Relaxed structures from a DFT study of In on Si's site next to Pt on Si's site in Si (Fd-3m)

They can include metastable forms, forms that only their symmetry keeps from distorting, and reference structures, such as a clean host or a free molecule. Many lattices were held, and may come from another functional. Learned potentials proposed many of the starting structures, and made any amorphous part.

A supercell with the defect (1 In, 1 Pt and 214 Si atoms, charge -1), relaxed in r2SCAN:
216
Lattice="16.3327 0 0 0 0 16.3327 0 -16.3327 0" pbc="T T T"
Si 3.412 -12.909 0.622
Si 11.58 -15.66 0.685
Si 6.106 -15.649 0.679
Si 14.359 -13.008 0.685
Si 8.842 -12.932 0.681
Si 0.683 -10.219 0.676
Si 6.141 -10.192 0.672
Si 11.587 -10.229 0.682
Si 3.402 -7.489 0.682
Si 8.849 -7.484 0.682
Si 14.289 -7.49 0.684
Si 0.671 -4.758 0.688
Si 11.558 -4.773 0.684
Si 6.106 -4.747 0.686
Si 3.319 -1.985 0.704
Si 8.841 -2.04 0.685
Pt 1.018 -15.408 0.779
Si 14.229 -2.11 0.815
Si 4.721 -14.295 2.019
Si 10.21 -14.298 2.037
Si 2.045 -11.592 2.021
Si 7.475 -11.575 2.038
Si 12.97 -11.611 2.03
Si 4.763 -8.854 2.038
Si 10.211 -8.862 2.041
Si 15.654 -8.856 2.037
Si 2.036 -6.125 2.04
Si 7.475 -6.121 2.043
Si 12.919 -6.137 2.047
Si 4.725 -3.369 2.039
Si 10.198 -3.408 2.047
Si 7.473 -0.677 2.038
Si 15.712 -14.435 2.072
Si 15.624 -3.458 2.102
Si 12.886 -0.706 2.096
Si 1.889 -0.697 2.155
Si 3.368 -15.664 3.404
Si 8.839 -15.654 3.401
Si 14.275 -15.687 3.436
Si 0.689 -12.966 3.39
Si 6.099 -12.943 3.385
Si 11.579 -12.943 3.397
Si 3.396 -10.223 3.389
Si 8.842 -10.219 3.398
Si 14.295 -10.223 3.397
Si 0.678 -7.494 3.402
Si 6.121 -7.492 3.4
Si 11.562 -7.5 3.405
Si 3.394 -4.764 3.404
Si 8.838 -4.77 3.406
Si 14.277 -4.811 3.442
Si 11.528 -2.05 3.439
Si 6.113 -2.04 3.402
Si 0.642 -2.119 3.49
Si 2.045 -14.293 4.781
Si 7.473 -14.291 4.751
Si 12.923 -14.302 4.774
Si 4.759 -11.574 4.757
Si 10.211 -11.577 4.753
Si 15.657 -11.588 4.75
Si 2.043 -8.857 4.754
Si 7.487 -8.851 4.759
Si 12.929 -8.861 4.759
Si 15.649 -6.155 4.786
Si 4.762 -6.127 4.758
Si 10.204 -6.131 4.765
Si 2.04 -3.445 4.809
Si 7.477 -3.404 4.763
Si 12.919 -3.413 4.775
Si 4.754 -0.68 4.763
Si 10.181 -0.683 4.783
Si 15.63 -0.707 4.807
Si 0.675 -15.659 6.134
Si 6.118 -15.653 6.12
Si 11.559 -15.658 6.131
Si 3.404 -12.93 6.13
Si 8.843 -12.935 6.112
Si 14.29 -12.937 6.121
Si 0.682 -10.22 6.114
Si 6.123 -10.212 6.116
Si 11.565 -10.215 6.12
Si 3.399 -7.491 6.117
Si 8.843 -7.49 6.126
Si 14.285 -7.505 6.133
Si 6.12 -4.768 6.124
Si 11.561 -4.772 6.135
Si 3.4 -2.047 6.131
Si 8.832 -2.046 6.135
Si 0.673 -4.792 6.151
Si 14.27 -2.06 6.158
Si 4.768 -14.289 7.486
Si 10.203 -14.29 7.478
Si 15.65 -14.293 7.489
Si 2.044 -11.567 7.485
Si 7.49 -11.568 7.476
Si 12.93 -11.57 7.48
Si 15.654 -8.856 7.477
Si 4.767 -8.845 7.477
Si 10.21 -8.848 7.485
Si 2.045 -6.136 7.491
Si 7.485 -6.124 7.487
Si 12.929 -6.13 7.492
Si 4.767 -3.403 7.489
Si 10.203 -3.404 7.493
Si 15.648 -3.416 7.502
Si 2.041 -0.683 7.492
Si 7.481 -0.679 7.482
Si 12.915 -0.684 7.502
Si 3.407 -15.652 8.845
Si 8.848 -15.65 8.835
Si 0.68 -12.926 8.844
Si 6.133 -12.928 8.84
Si 11.564 -12.93 8.838
Si 3.405 -10.201 8.84
Si 8.847 -10.209 8.845
Si 14.288 -10.199 8.834
Si 0.68 -7.488 8.835
Si 6.123 -7.485 8.846
Si 3.403 -4.766 8.846
Si 6.136 -2.043 8.841
Si 14.285 -15.652 8.851
Si 11.567 -7.487 8.852
Si 8.845 -4.764 8.854
Si 14.286 -4.771 8.863
Si 0.679 -2.046 8.852
Si 11.559 -2.044 8.864
Si 2.044 -14.287 10.203
Si 7.505 -14.285 10.193
Si 12.923 -14.284 10.203
Si 4.771 -11.562 10.195
Si 10.213 -11.565 10.206
Si 15.654 -11.543 10.185
Si 2.049 -8.823 10.188
Si 7.489 -8.843 10.206
Si 12.934 -8.842 10.21
Si 4.768 -6.118 10.21
Si 10.212 -6.12 10.213
Si 15.656 -6.135 10.209
Si 2.047 -3.403 10.208
Si 7.491 -3.398 10.215
Si 12.933 -3.397 10.224
Si 4.788 -0.676 10.189
Si 10.195 -0.676 10.211
Si 15.653 -0.678 10.208
Si 6.152 -15.645 11.544
Si 14.287 -12.895 11.531
Si 0.683 -10.167 11.53
Si 3.433 -2.036 11.54
Si 0.68 -15.648 11.564
Si 11.561 -15.65 11.565
Si 3.411 -12.919 11.553
Si 8.854 -12.926 11.567
Si 6.127 -10.204 11.566
Si 11.572 -10.202 11.569
Si 3.405 -7.476 11.569
Si 8.849 -7.481 11.57
Si 14.291 -7.483 11.581
Si 0.681 -4.769 11.566
Si 6.128 -4.757 11.574
Si 11.57 -4.759 11.582
Si 8.845 -2.037 11.585
Si 14.299 -2.032 11.584
Si 4.8 -14.28 12.889
Si 10.208 -14.287 12.935
Si 15.648 -14.237 12.876
Si 7.495 -11.561 12.926
Si 12.93 -11.565 12.93
Si 2.053 -11.509 12.867
Si 4.772 -8.835 12.927
Si 10.214 -8.838 12.93
Si 15.655 -8.848 12.933
Si 2.045 -6.121 12.936
Si 7.493 -6.115 12.932
Si 12.939 -6.111 12.944
Si 4.763 -3.398 12.934
Si 10.22 -3.39 12.946
Si 15.673 -3.395 12.934
Si 2.089 -0.674 12.886
Si 7.477 -0.675 12.939
Si 12.936 -0.656 12.932
Si 3.434 -15.621 14.231
Si 14.244 -15.522 14.221
Si 0.689 -12.849 14.19
Si 0.811 -2.091 14.224
Si 8.845 -15.65 14.297
Si 6.131 -12.921 14.281
Si 11.548 -12.905 14.299
Si 3.41 -10.197 14.28
Si 8.847 -10.193 14.29
Si 14.295 -10.217 14.299
Si 0.681 -7.485 14.295
Si 6.139 -7.483 14.291
Si 11.572 -7.479 14.297
Si 3.425 -4.781 14.303
Si 8.847 -4.754 14.299
Si 14.301 -4.744 14.308
Si 6.1 -2.027 14.308
Si 11.59 -2.03 14.309
Si 2.09 -14.166 15.47
Si 12.908 -14.258 15.648
Si 15.666 -11.588 15.646
Si 4.789 -11.541 15.643
Si 7.478 -14.289 15.652
Si 10.193 -11.554 15.654
Si 12.932 -8.85 15.653
Si 2.044 -8.849 15.65
Si 7.497 -8.835 15.652
Si 4.779 -6.137 15.656
Si 10.202 -6.125 15.658
Si 15.652 -6.124 15.658
Si 2.071 -3.425 15.656
Si 7.475 -3.393 15.655
Si 12.93 -3.404 15.687
Si 4.72 -0.658 15.659
Si 10.209 -0.678 15.659
In 15.714 -0.614 15.737
